Relaxed structures: F-43m GaAs(100) on Fm-3m BaO(100)

2 cells of GaAs(100) on 2 of BaO(100), with [001] along [001]; the film is strained by −2.4% and −2.4% in the plane and +2.2% along its normal. The learned potential PET-MAD placed the film on the substrate, for up to three pairs of terminations. DFT then relaxed up to 6 Å on each side of the interface, with the rest of the substrate held and the rest of the film rigid, and the same atoms of each slab alone.

The interface (16 As, 14 Ba, 16 Ga and 14 O atoms), relaxed in r2SCAN+rVV10:
60
Lattice="3.9007 3.9007 0 -3.9007 3.9007 0 0 0 53.76" pbc="T T F"
Ba -0.001 3.9 6.87
Ba 3.9 3.9 6.87
O -1.955 5.843 7.008
O 1.946 5.843 7.008
O -0.007 3.905 9.542
O 3.893 3.905 9.542
Ba -1.947 1.954 9.6
Ba 1.953 1.954 9.6
Ba 0 0 12.38
O -1.95 1.95 12.38
O 1.95 1.95 12.38
Ba 0 3.901 12.38
O 0 0 15.138
Ba -1.95 1.95 15.138
Ba 1.95 1.95 15.138
O 0 3.901 15.138
Ba 0 0 17.896
O -1.95 1.95 17.896
O 1.95 1.95 17.896
Ba 0 3.901 17.896
Ba 1.94 1.951 20.632
O -0.023 0.057 20.704
O -0.023 3.846 20.705
Ba 1.925 5.852 20.664
O -1.632 5.854 23.071
Ba -0.033 3.922 23.491
Ba 3.867 3.886 23.491
O -1.948 1.954 23.716
Ga 1.918 5.856 25.633
As 1.885 3.63 26.407
As -2.016 4.182 26.406
Ga -0.064 3.912 27.908
Ga 3.837 3.901 27.908
As -0.079 1.956 29.346
As -0.055 5.857 29.355
Ga 1.881 1.956 30.78
Ga 1.886 5.857 30.797
As -2.017 3.907 32.228
As 1.883 3.907 32.228
Ga -0.067 3.907 33.672
Ga 3.834 3.907 33.672
As -0.067 1.957 35.115
As -0.067 5.857 35.115
Ga 1.883 1.957 36.558
Ga 1.883 5.857 36.558
As -2.017 3.907 38.001
As 1.883 3.907 38.001
Ga -0.067 3.907 39.445
Ga 3.834 3.907 39.445
As -0.067 1.957 40.888
As -0.067 5.857 40.888
Ga 1.883 1.957 42.331
Ga 1.883 5.857 42.331
As -2.017 3.912 43.764
As 1.883 3.901 43.765
Ga -0.068 3.906 45.239
Ga 3.834 3.909 45.239
As -0.394 1.959 46.77
As 0.257 5.859 46.773
Ga 1.882 1.959 46.886

The strained slab of F-43m GaAs(100) alone (16 As and 16 Ga atoms), relaxed in r2SCAN+rVV10:
32
Lattice="3.9007 3.9007 0 -3.9007 3.9007 0 0 0 34.56" pbc="T T F"
Ga 1.878 5.861 6.91
As 1.879 3.587 7.068
As -2.022 4.235 7.067
Ga -0.072 3.911 8.608
Ga 3.829 3.911 8.608
As -0.079 1.961 10.07
As -0.065 5.861 10.07
Ga 1.878 1.961 11.503
Ga 1.878 5.862 11.513
As -2.024 3.912 12.948
As 1.876 3.912 12.948
Ga -0.074 3.912 14.391
Ga 3.827 3.912 14.391
As -0.074 1.961 15.834
As -0.074 5.862 15.834
Ga 1.876 1.961 17.277
Ga 1.876 5.862 17.277
As -2.024 3.912 18.721
As 1.876 3.912 18.721
Ga -0.074 3.912 20.164
Ga 3.827 3.912 20.164
As -0.074 1.961 21.607
As -0.074 5.862 21.607
Ga 1.876 1.961 23.05
Ga 1.876 5.862 23.05
As -2.024 3.917 24.483
As 1.876 3.906 24.484
Ga -0.075 3.911 25.959
Ga 3.827 3.914 25.958
As -0.401 1.963 27.489
As 0.25 5.864 27.492
Ga 1.875 1.963 27.605

The interface (16 As, 14 Ba, 16 Ga and 14 O atoms), relaxed in r2SCAN+rVV10:
60
Lattice="3.9007 3.9007 0 -3.9007 3.9007 0 0 0 56" pbc="T T F"
Ba -0.001 3.9 7.18
Ba 3.9 3.9 7.18
O -1.955 5.843 7.318
O 1.946 5.843 7.318
Ba -1.947 1.954 9.909
Ba 1.953 1.954 9.909
O -0.007 3.905 9.851
O 3.893 3.905 9.851
Ba 0 0 12.69
O -1.95 1.95 12.69
O 1.95 1.95 12.69
Ba 0 3.901 12.69
O 0 0 15.448
Ba -1.95 1.95 15.448
Ba 1.95 1.95 15.448
O 0 3.901 15.448
Ba 0 0 18.206
O -1.95 1.95 18.206
O 1.95 1.95 18.206
Ba 0 3.901 18.206
O 0.008 3.885 21.017
O 3.889 3.907 21.019
Ba -1.946 5.846 20.96
Ba 1.95 5.85 20.962
O -1.889 5.794 23.451
O -1.946 1.998 23.745
Ba -3.89 3.893 23.781
Ba -0.01 3.889 23.777
As 1.925 5.656 25.644
Ga 0.443 2.135 26.921
Ga -0.668 6.039 26.924
As -0.082 0.18 28.318
As -0.058 4.093 28.314
Ga -2.019 4.027 29.754
Ga 1.88 4.145 29.776
As -2.02 2.143 31.249
As 1.879 2.131 31.178
Ga -0.07 2.139 32.65
Ga -0.07 6.04 32.65
As -0.07 0.189 34.093
As -0.07 4.09 34.093
Ga -2.021 4.09 35.536
Ga 1.88 4.09 35.536
As -2.021 2.139 36.98
As 1.88 2.139 36.98
Ga -0.07 2.139 38.423
Ga -0.07 6.04 38.423
As -0.07 0.189 39.866
As -0.07 4.09 39.866
Ga -2.021 4.09 41.309
Ga 1.88 4.09 41.309
As -2.021 2.139 42.753
As 1.88 2.139 42.753
Ga -0.091 2.143 44.199
Ga -0.051 6.042 44.195
As -0.074 0.189 45.659
As -0.077 4.094 45.662
Ga 1.875 3.619 47.026
Ga -2.027 4.558 47.034
As 1.844 2.143 48.833

The strained slab of F-43m GaAs(100) alone (16 As and 16 Ga atoms), relaxed in r2SCAN+rVV10:
32
Lattice="3.9007 3.9007 0 -3.9007 3.9007 0 0 0 38.4" pbc="T T F"
As -2.018 2.087 7.345
Ga 0.417 6.02 9.15
Ga -0.556 2.119 9.152
As -0.065 0.169 10.531
As -0.072 4.071 10.531
Ga -2.019 4.089 11.997
Ga 1.882 4.052 11.99
As -2.019 2.119 13.425
As 1.882 2.122 13.444
Ga -0.069 2.124 14.873
Ga -0.069 6.024 14.873
As -0.069 0.173 16.316
As -0.069 4.074 16.316
Ga -2.019 4.074 17.759
Ga 1.882 4.074 17.759
As -2.019 2.124 19.203
As 1.882 2.124 19.203
Ga -0.069 2.124 20.646
Ga -0.069 6.024 20.646
As -0.069 0.173 22.089
As -0.069 4.074 22.089
Ga -2.019 4.074 23.532
Ga 1.882 4.074 23.532
As -2.019 2.124 24.976
As 1.882 2.124 24.976
Ga -0.089 2.127 26.422
Ga -0.049 6.026 26.418
As -0.072 0.173 27.882
As -0.076 4.078 27.885
Ga 1.877 3.603 29.249
Ga -2.025 4.542 29.257
As 1.846 2.127 31.055
